Relaxed crystal structures

Ce2LuIr3Sb3 (I-4m2), relaxed in PBE:
{"group": "I-4m2", "cell": {"a": 4.672, "c": 19.793}, "sites": [["Lu", "2a", 0, 0, 0], ["Ce", "4e", 0, 0, 0.3331], ["Sb", "2b", 0, 0, 0.5], ["Sb", "4e", 0, 0, 0.1631], ["Ir", "4f", 0, 0.5, 0.0839], ["Ir", "2d", 0, 0.5, 0.75]]}
